Relaxed point defects in AlOZnN (P3m1)

Each is one defect in a periodic cell, named by the atoms that it adds and removes. Nearby atoms may have rearranged, and its site needn't be the most stable one. Unless it was free, the lattice is the bulk crystal's, which may come from another functional.

Al in place of one N atom (Al17N15O16Zn16, charge -2), loosely relaxed in r2SCAN:
64
Lattice="7.8385 -2.7153 5.1505 7.8385 -2.7153 -5.1505 1.5677 8.146 5.1505" pbc="T T T"
O 7.604 -0.818 -3.58
Zn 9.373 -1.828 -3.342
Zn 6.416 -1.826 -2.38
Zn 7.951 0.693 -2.343
Al 9.46 -1.781 -1.119
N 14.054 -4.579 -0.591
N 4.728 0.896 -0.592
N 9.332 3.6 -0.59
N 6.143 -1.81 -0.408
N 12.712 -1.82 -0.367
N 7.773 1.007 -0.375
N 11.05 1.056 -0.366
Al 4.626 -0.858 0.031
Al 7.81 4.51 0.02
Al 12.562 -3.645 0.073
Al 7.682 -0.82 0.08
Al 11.194 -0.778 0.103
Al 6.202 1.838 0.083
Al 9.394 1.84 0.071
O 3.294 1.904 1.559
O 10.931 4.279 1.57
O 4.613 -0.831 1.843
O 7.824 4.518 1.844
O 12.597 -3.677 1.87
O 7.771 -0.878 1.902
O 14.26 -0.879 1.885
O 11.079 -0.845 1.924
O 6.163 1.804 1.887
O 9.384 1.886 1.868
O 12.64 1.928 1.885
O 4.644 4.435 1.888
Zn 9.423 -1.801 2.518
Zn 12.693 -1.85 2.612
Zn 6.146 -1.809 2.617
Zn 7.802 0.995 2.623
Zn 11.014 1.057 2.611
Zn 4.764 6.259 2.623
Zn 14.109 0.905 2.732
Zn 6.253 3.61 2.721
Zn 4.495 0.942 2.813
Zn 3.064 3.423 2.814
Zn 9.465 3.753 2.77
Zn 12.414 3.825 2.807
N 9.386 -1.822 4.604
N 7.87 0.904 4.561
N 10.978 0.932 4.557
N 4.719 6.364 4.56
N 14.083 0.89 4.691
N 9.343 3.509 4.741
N 6.286 3.629 4.689
N 12.599 3.511 4.775
Al 7.739 -0.891 4.965
Al 11.025 -0.875 4.956
Al 3.098 7.148 4.964
Al 9.407 1.72 5.181
Al 12.531 1.737 5.234
Al 6.396 1.825 5.231
Al 10.97 4.345 5.232
Al 7.844 4.528 5.21
Al 4.778 4.627 5.23
O 9.425 1.695 6.993
O 7.827 4.519 7.003
O 10.963 4.453 7.054
Zn 9.344 3.512 7.767

Al in place of one N atom (Al17N15O16Zn16, charge +3, atomic moments summing to 0.5 μB), loosely relaxed in r2SCAN:
64
Lattice="7.8385 -2.7153 5.1505 7.8385 -2.7153 -5.1505 1.5677 8.146 5.1505" pbc="T T T"
O 7.75 -0.866 -3.362
Zn 9.374 -1.772 -2.962
Zn 7.798 0.913 -2.486
Zn 6.276 -1.828 -2.446
Al 10.694 -2.564 -1.168
N 14.09 -4.535 -0.526
N 6.266 -1.822 -0.492
N 12.38 -1.839 -0.543
N 4.721 0.925 -0.485
N 7.841 0.906 -0.524
N 10.959 0.986 -0.514
N 9.365 3.629 -0.509
Al 4.697 -0.877 0.024
Al 9.379 1.849 0.023
Al 6.275 1.85 -0.004
Al 7.824 4.529 0.023
Al 12.62 -3.669 0.115
Al 7.714 -0.836 0.072
Al 11.106 -0.635 0.261
O 4.703 -0.885 1.848
O 7.851 -0.927 1.835
O 14.056 -0.922 1.773
O 12.532 1.743 1.796
O 9.388 1.816 1.82
O 3.221 1.935 1.761
O 6.331 1.866 1.799
O 10.923 4.411 1.771
O 4.68 4.606 1.789
O 7.82 4.55 1.827
O 12.537 -3.611 1.867
O 10.968 -0.873 1.969
Zn 4.791 0.991 2.509
Zn 12.535 3.521 2.497
Zn 6.244 3.676 2.642
Zn 6.254 -1.841 2.667
Zn 9.379 -1.809 2.737
Zn 12.575 -1.819 2.727
Zn 7.852 0.917 2.652
Zn 14.093 0.866 2.666
Zn 10.931 0.999 2.714
Zn 9.359 3.625 2.678
Zn 3.115 3.679 2.664
Zn 4.727 6.341 2.727
N 7.764 0.888 4.601
N 14.086 0.943 4.623
N 10.944 0.969 4.642
N 6.216 3.61 4.603
N 12.483 3.765 4.609
N 9.401 -1.792 4.717
N 9.31 3.575 4.651
N 4.714 6.362 4.666
Al 7.791 -0.898 5.126
Al 11.001 -0.852 5.111
Al 6.252 1.823 5.129
Al 4.71 4.57 5.14
Al 3.107 7.215 5.117
Al 9.324 1.759 5.165
Al 12.525 1.811 5.151
Al 7.77 4.511 5.168
Al 10.797 4.243 5.416
O 9.359 1.801 6.967
O 7.786 4.52 6.965
O 10.916 4.493 7.123
Zn 9.27 3.57 7.868

Al in place of one N atom (Al17N15O16Zn16, charge +1, atomic moments summing to 0.4 μB), loosely relaxed in r2SCAN:
64
Lattice="7.8385 -2.7153 5.1505 7.8385 -2.7153 -5.1505 1.5677 8.146 5.1505" pbc="T T T"
O 7.773 -0.9 -3.412
Zn 9.424 -1.817 -2.923
Zn 6.307 -1.829 -2.456
Zn 7.814 0.846 -2.468
Al 10.364 -2.377 -0.936
N 14.051 -4.535 -0.541
N 6.334 -1.83 -0.499
N 12.364 -1.795 -0.496
N 4.744 0.916 -0.528
N 7.863 0.869 -0.505
N 11.004 1.113 -0.489
N 9.337 3.641 -0.533
Al 7.942 -0.959 0.045
Al 4.764 -0.869 0.011
Al 6.285 1.808 0.015
Al 9.373 1.869 0.027
Al 7.802 4.533 0.02
Al 12.559 -3.632 0.067
Al 11.072 -0.527 0.289
O 3.258 1.982 1.669
O 10.891 4.328 1.66
O 12.565 -3.611 1.839
O 4.727 -0.879 1.823
O 7.861 -0.946 1.845
O 14.111 -0.906 1.783
O 6.273 1.814 1.821
O 9.354 1.819 1.826
O 12.573 1.857 1.831
O 7.801 4.535 1.827
O 4.69 4.569 1.804
O 11.05 -0.783 2.024
Zn 6.258 -1.832 2.645
Zn 7.819 0.886 2.639
Zn 4.66 0.963 2.591
Zn 12.501 3.688 2.588
Zn 9.434 -1.824 2.65
Zn 12.615 -1.822 2.69
Zn 14.079 0.886 2.676
Zn 10.956 1.103 2.709
Zn 3.116 3.634 2.694
Zn 6.24 3.624 2.651
Zn 9.382 3.653 2.689
Zn 4.769 6.316 2.694
N 9.409 -1.797 4.646
N 7.736 0.854 4.593
N 14.077 0.916 4.64
N 10.938 0.972 4.625
N 6.212 3.62 4.62
N 4.769 6.404 4.626
N 9.256 3.486 4.655
N 12.461 3.739 4.658
Al 3.119 7.209 5.048
Al 7.785 -0.934 5.092
Al 11.017 -0.859 5.054
Al 6.23 1.818 5.134
Al 9.299 1.705 5.164
Al 12.515 1.814 5.163
Al 7.781 4.503 5.158
Al 4.747 4.641 5.173
Al 10.723 4.219 5.433
O 9.357 1.757 6.966
O 7.785 4.517 6.958
O 10.907 4.403 7.168
Zn 9.237 3.523 7.858

Al in place of one N atom (Al17N15O16Zn16, charge +5, atomic moments summing to 0.4 μB), loosely relaxed in r2SCAN:
64
Lattice="7.8385 -2.7153 5.1505 7.8385 -2.7153 -5.1505 1.5677 8.146 5.1505" pbc="T T T"
O 7.694 -0.843 -3.348
Zn 9.131 -1.969 -2.878
Zn 6.167 -1.851 -2.518
Al 10.901 -0.947 -1.229
N 6.209 -1.845 -0.553
N 12.441 -1.735 -0.559
N 10.989 0.781 -0.559
N 7.81 0.901 -0.56
N 14.057 -4.519 -0.54
N 9.386 3.572 -0.54
N 4.683 0.887 -0.333
Al 12.5 -3.612 -0.006
Al 4.645 -0.948 0.036
Al 6.26 1.844 0.021
Al 9.392 1.77 -0.006
Al 7.55 -0.789 0.062
Al 3.104 1.792 0.126
Al 12.08 -0.266 0.923
O 13.773 -0.862 1.641
O 12.411 1.498 1.641
O 12.502 -3.58 1.788
O 4.652 -1.054 1.834
O 7.848 -0.97 1.78
O 6.331 1.809 1.825
O 9.421 1.755 1.788
O 10.956 4.369 1.803
O 7.841 4.527 1.782
O 4.733 4.579 1.825
O 10.984 -0.899 2.094
O 3.071 1.773 2.098
Zn 4.932 0.716 2.523
Zn 3.087 3.913 2.524
Zn 15.541 -1.786 2.638
Zn 7.893 0.853 2.619
Zn 12.495 3.49 2.638
Zn 6.294 3.634 2.613
Zn 9.319 3.552 2.632
Zn 6.274 -1.902 2.67
Zn 9.379 -1.826 2.748
Zn 14.107 0.903 2.668
Zn 12.499 -1.988 2.898
Zn 10.798 0.957 2.898
N 7.845 0.858 4.573
N 14.097 0.898 4.605
N 6.228 3.595 4.574
N 9.345 3.583 4.598
N 12.524 3.597 4.591
N 4.665 6.366 4.573
N 9.374 -1.829 4.761
N 10.948 0.896 4.818
Al 6.354 1.785 4.98
Al 4.723 4.611 4.98
Al 7.77 -0.919 5.13
Al 15.666 1.804 5.129
Al 7.797 4.501 5.134
Al 3.089 7.189 5.131
Al 9.34 1.781 5.187
Al 12.565 1.784 5.171
Al 10.93 4.217 5.213
O 7.772 4.487 6.929
O 10.923 4.566 6.931
O 9.252 1.841 6.985
Zn 9.328 3.669 7.82
Zn 12.524 3.694 7.769

Al in place of one N atom (Al17N15O16Zn16, charge -1, atomic moments summing to 0.5 μB), loosely relaxed in r2SCAN:
64
Lattice="7.8385 -2.7153 5.1505 7.8385 -2.7153 -5.1505 1.5677 8.146 5.1505" pbc="T T T"
O 7.616 -0.809 -3.527
Zn 9.389 -1.82 -3.302
Zn 6.361 -1.821 -2.405
Zn 7.89 0.778 -2.399
Al 9.487 -1.765 -1.078
N 14.05 -4.572 -0.564
N 4.733 0.9 -0.582
N 9.335 3.592 -0.564
N 6.137 -1.817 -0.434
N 12.704 -1.811 -0.409
N 7.803 0.932 -0.427
N 11.054 1.043 -0.409
Al 4.627 -0.858 0.028
Al 7.815 4.512 0.029
Al 12.545 -3.625 0.054
Al 7.643 -0.873 0.136
Al 11.216 -0.767 0.114
Al 6.232 1.823 0.053
Al 9.404 1.815 0.053
O 3.321 1.919 1.599
O 10.945 4.285 1.624
O 12.568 -3.659 1.849
O 4.625 -0.839 1.841
O 9.385 1.852 1.848
O 7.831 4.522 1.845
O 7.768 -0.894 1.931
O 14.223 -0.869 1.861
O 11.071 -0.85 1.927
O 6.215 1.806 1.854
O 12.629 1.891 1.861
O 4.672 4.479 1.854
Zn 6.143 -1.827 2.646
Zn 9.426 -1.799 2.577
Zn 12.67 -1.848 2.625
Zn 7.815 0.981 2.644
Zn 11.005 1.035 2.625
Zn 4.758 6.277 2.645
Zn 14.112 0.907 2.72
Zn 6.256 3.612 2.697
Zn 9.442 3.703 2.745
Zn 4.575 0.952 2.772
Zn 3.113 3.488 2.772
Zn 12.457 3.729 2.752
N 7.871 0.898 4.579
N 10.985 0.934 4.568
N 4.713 6.367 4.579
N 9.388 -1.821 4.655
N 14.09 0.894 4.679
N 9.334 3.509 4.716
N 6.281 3.626 4.664
N 12.547 3.576 4.724
Al 7.738 -0.89 5.009
Al 11.036 -0.869 4.992
Al 3.098 7.146 5.009
Al 9.41 1.721 5.178
Al 6.387 1.829 5.205
Al 12.534 1.77 5.204
Al 7.832 4.522 5.192
Al 4.776 4.616 5.205
Al 10.905 4.339 5.289
O 9.425 1.71 6.991
O 7.827 4.52 6.988
O 10.948 4.459 7.083
Zn 9.327 3.519 7.797

Al in place of one Zn atom (Al40N39O39Zn38, charge +1), relaxed in r2SCAN:
156
Lattice="10.974 2.7153 5.1505 6.2708 5.4307 -10.3009 -1.5677 8.146 10.3009" pbc="T T T"
Al 7.839 6.335 -7.749
N 7.842 6.337 -5.869
N 4.706 6.335 -5.682
N 10.975 6.336 -5.686
Al 4.701 4.522 -5.152
Al 6.273 7.24 -5.19
Al 9.41 7.242 -5.19
Al 12.545 7.244 -5.152
O 7.845 4.553 -3.388
O 6.302 7.224 -3.387
O 9.382 7.226 -3.386
O 4.709 4.525 -3.344
O 12.537 7.242 -3.344
O 15.68 7.242 -3.339
O 10.973 9.95 -3.342
O 7.843 9.959 -3.342
Zn 3.14 3.63 -2.488
Zn 6.289 3.63 -2.505
Zn 4.721 6.338 -2.505
Zn 7.843 6.331 -2.481
Zn 10.961 6.338 -2.499
Zn 14.095 6.329 -2.487
Zn 6.281 9.036 -2.507
Zn 9.405 9.037 -2.501
Zn 15.647 9.034 -2.488
Zn 12.542 9.051 -2.491
N 1.568 0.906 -0.535
N 3.136 3.612 -0.508
N 6.276 3.624 -0.534
N 4.705 6.332 -0.534
N 7.84 6.336 -0.523
N 10.971 6.34 -0.53
N 14.109 6.338 -0.522
N 6.271 9.045 -0.537
N 9.401 9.051 -0.531
N 12.541 9.054 -0.523
N 4.712 11.772 -0.509
N 7.831 11.772 -0.507
N 10.969 11.769 -0.526
N 14.108 11.768 -0.519
Al 3.128 1.808 -0.012
Al 1.569 4.528 -0.001
Al 4.709 4.525 -0.009
Al 7.843 4.526 -0.002
Al 10.973 4.529 -0.008
Al 3.137 7.239 -0.008
Al 6.27 7.238 -0.005
Al 9.407 7.242 0
Al 12.54 7.242 -0.001
Al 4.708 9.952 -0.009
Al 7.834 9.952 -0.01
Al 10.97 9.957 -0.005
Al 14.107 9.958 -0.001
Al 6.271 12.681 -0.013
Al 9.408 12.672 -0.002
O 1.569 4.522 1.812
O 4.699 4.51 1.805
O 7.843 4.526 1.81
O 10.971 4.529 1.807
O 3.138 7.241 1.804
O 6.266 7.236 1.806
O 9.404 7.244 1.812
O 12.541 7.24 1.813
O 4.718 9.969 1.804
O 7.825 9.969 1.804
O 10.968 9.958 1.806
O 14.118 9.953 1.808
O 9.405 12.677 1.81
O 12.545 12.675 1.81
O 15.686 12.669 1.811
O 0.13 1.734 1.854
O 3.005 1.737 1.852
O 6.273 12.821 1.852
Zn 6.281 3.632 2.663
Zn 9.41 3.626 2.663
Zn 3.14 3.654 2.66
Zn 1.567 6.35 2.663
Zn 4.699 6.333 2.659
Zn 7.835 6.337 2.659
Zn 10.971 6.336 2.659
Zn 6.271 9.038 2.662
Zn 3.139 9.051 2.658
Zn 9.401 9.052 2.657
Zn 12.541 9.055 2.656
Zn 4.678 11.748 2.657
Zn 7.873 11.748 2.657
Zn 10.987 11.764 2.658
Zn 14.116 11.765 2.656
Zn 9.434 14.47 2.657
Zn 12.539 14.483 2.659
N 0.003 3.619 4.62
N 3.135 3.62 4.617
N 6.277 3.624 4.63
N 9.417 3.625 4.644
N 1.567 6.337 4.629
N 4.701 6.334 4.628
N 7.838 6.336 4.627
N 10.976 6.327 4.642
N 9.406 9.047 4.626
N 12.542 9.047 4.625
N 3.137 9.052 4.627
N 6.271 9.051 4.627
N 4.705 11.769 4.616
N 7.842 11.768 4.614
N 10.978 11.766 4.626
N 14.114 11.767 4.626
N 12.545 14.485 4.627
Al 10.983 4.523 5.14
Al 6.269 7.24 5.15
Al 9.404 7.239 5.148
Al 1.569 9.958 5.149
Al 4.704 9.953 5.15
Al 7.839 9.953 5.148
Al 10.974 9.955 5.148
Al 6.274 12.67 5.108
Al 9.414 12.669 5.145
Al 12.546 12.672 5.147
Al 14.109 15.386 5.15
Al 1.569 4.532 5.151
Al 4.707 4.526 5.15
Al 7.842 4.531 5.151
Al 3.134 7.243 5.153
O 7.857 4.531 6.964
O -0.003 7.239 6.963
O 3.131 7.247 6.967
O 6.268 7.242 6.96
O 9.413 7.223 6.961
O 1.571 9.965 6.964
O 4.704 9.961 6.961
O 7.839 9.959 6.957
O 10.972 9.955 6.959
O 9.41 12.675 6.952
O 12.547 12.673 6.958
Zn 1.564 6.338 7.814
Zn 4.7 6.332 7.805
Zn 7.828 6.346 7.818
Zn 10.974 6.368 7.814
Zn 9.404 9.05 7.81
Zn 0 9.054 7.788
Zn 3.135 9.059 7.816
Zn 6.272 9.053 7.812
Zn 7.839 11.774 7.797
Zn 10.976 11.771 7.812
N 9.404 9.05 9.779
N 3.127 9.057 9.796
N 6.266 9.054 9.781
N 7.838 11.768 9.768
N 10.975 11.768 9.781
Al 6.267 7.244 10.3
Al 9.404 7.243 10.302
Al 4.704 9.964 10.297
Al 7.837 9.959 10.299
Al 10.971 9.957 10.299
O 4.686 9.965 12.111
O 7.836 9.96 12.115
Zn 9.403 9.049 12.961

N in place of one O atom (Al39N40O38Zn39, charge -1), relaxed in r2SCAN:
156
Lattice="10.974 2.7153 5.1505 6.2708 5.4307 -10.3009 -1.5677 8.146 10.3009" pbc="T T T"
Zn 7.771 6.381 -7.639
N 10.975 6.331 -5.669
N 4.688 6.327 -5.644
N 7.849 6.328 -5.641
Al 6.268 7.241 -5.161
Al 12.539 7.24 -5.151
Al 4.699 4.527 -5.147
Al 7.84 4.528 -5.148
Al 9.403 7.238 -5.148
O 4.699 4.514 -3.332
O 7.837 4.516 -3.332
O 6.266 7.244 -3.336
O 9.406 7.246 -3.332
O 12.533 7.235 -3.34
O 15.653 7.217 -3.339
O 7.844 9.966 -3.333
O 10.968 9.954 -3.342
Zn 3.125 3.621 -2.481
Zn 6.268 3.616 -2.489
Zn 4.702 6.33 -2.496
Zn 7.832 6.335 -2.499
Zn 10.968 6.336 -2.493
Zn 14.109 6.344 -2.487
Zn 12.542 9.046 -2.487
Zn 6.273 9.058 -2.496
Zn 9.405 9.056 -2.49
Zn 15.74 9.091 -2.493
N 1.576 0.901 -0.546
N 3.131 3.618 -0.516
N 6.267 3.618 -0.52
N 4.7 6.335 -0.522
N 7.834 6.335 -0.528
N 10.968 6.335 -0.525
N 14.103 6.334 -0.519
N 12.536 9.047 -0.518
N 6.271 9.055 -0.521
N 9.406 9.051 -0.521
N 4.703 11.773 -0.516
N 7.844 11.766 -0.519
N 10.98 11.763 -0.525
N 14.114 11.765 -0.522
Al 3.129 1.802 0.008
Al 4.696 4.523 0.003
Al 7.833 4.526 -0.005
Al 10.971 4.525 -0.004
Al 3.134 7.244 0.002
Al 6.267 7.243 -0.004
Al 9.4 7.241 -0.005
Al 12.538 7.239 -0.001
Al 4.705 9.965 0.005
Al 7.839 9.959 0.003
Al 10.974 9.955 0.001
Al 14.109 9.952 0.003
Al 6.274 12.682 0.01
Al 9.411 12.669 -0.002
N -0.002 1.812 1.847
O 3.172 1.8 1.811
O 4.699 4.526 1.812
O 7.831 4.532 1.802
O 10.972 4.524 1.799
O 1.579 4.562 1.812
O 6.267 7.241 1.808
O 9.397 7.239 1.802
O 12.54 7.242 1.806
O 3.138 7.253 1.812
O 4.708 9.964 1.815
O 7.845 9.952 1.813
O 10.973 9.953 1.811
O 14.103 9.959 1.819
O 6.299 12.649 1.814
O 9.421 12.666 1.808
O 12.547 12.672 1.809
O 15.674 12.682 1.819
Zn 3.108 3.601 2.65
Zn 6.267 3.624 2.661
Zn 9.402 3.625 2.655
Zn 1.565 6.337 2.665
Zn 4.695 6.332 2.659
Zn 7.835 6.335 2.668
Zn 10.969 6.332 2.655
Zn 9.407 9.042 2.665
Zn 12.54 9.047 2.665
Zn 3.141 9.064 2.659
Zn 6.272 9.055 2.66
Zn 4.705 11.805 2.652
Zn 7.847 11.775 2.664
Zn 10.983 11.765 2.66
Zn 14.117 11.769 2.662
Zn 9.406 14.476 2.664
Zn 12.544 14.483 2.664
N 3.13 3.618 4.627
N 6.264 3.618 4.625
N 9.396 3.617 4.604
N 1.568 6.344 4.634
N 4.703 6.335 4.63
N 7.839 6.333 4.632
N 10.972 6.347 4.604
N 3.137 9.053 4.628
N 6.272 9.05 4.63
N 9.407 9.054 4.629
N 12.542 9.056 4.63
N 4.702 11.768 4.63
N 7.843 11.764 4.634
N 10.977 11.768 4.628
N 14.111 11.772 4.632
N 12.538 14.481 4.628
N -0.001 3.636 4.658
Al 4.697 4.52 5.147
Al 1.569 9.959 5.149
Al 4.705 9.96 5.149
Al 1.564 4.529 5.153
Al 7.841 4.517 5.157
Al 10.972 4.526 5.184
Al 3.136 7.243 5.151
Al 6.275 7.238 5.153
Al 9.413 7.238 5.158
Al 12.531 7.239 5.159
Al 7.841 9.955 5.153
Al 10.974 9.957 5.152
Al 9.409 12.67 5.152
Al 12.543 12.676 5.153
Al 14.106 15.398 5.158
O 7.8 4.518 6.961
O 0 7.239 6.959
O 3.139 7.244 6.962
O 6.276 7.238 6.963
O 9.396 7.274 6.961
O 1.571 9.96 6.956
O 4.705 9.952 6.961
O 7.837 9.958 6.963
O 10.974 9.967 6.962
O 9.406 12.671 6.963
O 12.539 12.671 6.963
Zn 1.567 6.343 7.818
Zn 4.711 6.331 7.805
Zn 7.87 6.319 7.802
Zn 10.975 6.261 7.81
Zn 6.275 9.044 7.81
Zn 9.412 9.047 7.815
Zn -0.001 9.053 7.806
Zn 3.131 9.053 7.815
Zn 7.841 11.763 7.807
Zn 10.977 11.772 7.811
N 3.14 9.048 9.779
N 6.273 9.049 9.778
N 9.407 9.057 9.782
N 7.835 11.766 9.776
N 10.974 11.77 9.778
Al 6.278 7.237 10.298
Al 9.41 7.243 10.305
Al 4.704 9.953 10.303
Al 7.839 9.955 10.3
Al 10.974 9.959 10.302
O 4.711 9.956 12.111
O 7.838 9.955 12.107
Zn 9.404 9.06 12.97
